Relaxed structures: monolayer Sb2Te3 on ZrSiSe

The learned potential PET-MAD placed the sheet on the contact. DFT then relaxed the sheet and the contact's outer planes.

The sheet on a slab of the contact (Sb10Se24Si24Te15Zr24), relaxed in r2SCAN+rVV10:
97
Lattice="0 7.3843 0 -10.6583 -3.6921 0 0 0 39.7912" pbc="T T F"
Se -8.882 -1.846 7.131
Se -5.329 -1.846 7.131
Se -8.882 1.846 7.131
Se -5.329 1.846 7.131
Se -1.776 1.846 7.131
Se -1.776 5.538 7.131
Zr -7.105 0 8.247
Zr -3.553 0 8.247
Zr 0 0 8.247
Zr -7.105 3.692 8.247
Zr -3.553 3.692 8.247
Zr 0 3.692 8.247
Si -7.106 -1.846 10.389
Si -8.882 0 10.389
Si -5.329 0 10.389
Si -1.776 0 10.389
Si -7.105 1.846 10.389
Si -3.553 1.846 10.389
Si 0 1.846 10.389
Si -8.882 3.692 10.389
Si -5.329 3.692 10.389
Si -1.776 3.692 10.389
Si -3.553 5.538 10.389
Si 0 5.538 10.389
Zr -8.882 -1.846 12.546
Zr -5.329 -1.846 12.546
Zr -8.882 1.846 12.546
Zr -5.329 1.846 12.546
Zr -1.776 1.846 12.546
Zr -1.776 5.538 12.546
Se -7.105 0 13.558
Se -3.553 0 13.558
Se 0 0 13.558
Se -7.105 3.692 13.558
Se -3.553 3.692 13.558
Se 0 3.692 13.558
Se -8.882 -1.846 15.66
Se -5.329 -1.846 15.66
Se -8.882 1.846 15.66
Se -5.329 1.846 15.66
Se -1.776 1.846 15.66
Se -1.776 5.538 15.66
Zr -7.105 0 16.67
Zr -3.553 0 16.67
Zr 0 0 16.67
Zr -7.105 3.692 16.67
Zr -3.553 3.692 16.67
Zr 0 3.692 16.67
Si -7.105 -1.847 18.818
Si -8.882 0 18.839
Si -5.329 -0.001 18.839
Si -1.776 -0.001 18.838
Si -7.106 1.846 18.818
Si -3.553 1.846 18.818
Si 0 1.846 18.817
Si -8.882 3.691 18.839
Si -5.329 3.692 18.839
Si -1.776 3.692 18.839
Si -3.553 5.538 18.818
Si 0 5.538 18.818
Zr -8.88 -1.846 20.968
Zr -8.884 1.845 20.969
Zr -5.332 1.846 20.968
Zr -1.777 1.846 20.966
Zr -5.326 5.538 20.969
Zr -1.776 5.537 20.969
Se -7.105 -0.001 22.079
Se -3.551 -0.005 22.076
Se -7.107 3.69 22.078
Se -3.552 3.694 22.079
Se 0 3.694 22.079
Se -0.001 7.379 22.075
Te -6.086 -1.869 25.249
Te -8.281 1.824 25.243
Te -1.851 5.522 25.231
Te -10.365 -1.868 25.274
Te -4.013 1.824 25.27
Sb -3.992 -0.625 26.927
Sb -10.379 3.066 26.92
Sb -8.261 -0.616 26.972
Sb -6.108 3.074 26.962
Sb -1.854 3.077 26.994
Te -10.379 0.582 28.935
Te -3.992 4.275 28.938
Te -6.112 0.591 28.953
Te -1.855 0.6 28.96
Te -8.258 4.286 28.956
Sb -10.388 -1.866 30.91
Sb -6.134 -1.862 30.944
Sb -3.979 1.827 30.915
Sb -8.238 1.83 30.955
Sb -1.858 5.522 30.979
Te -8.244 -0.643 32.636
Te -3.983 -0.642 32.638
Te -6.126 3.049 32.636
Te -10.385 3.051 32.639
Te -1.857 3.05 32.636
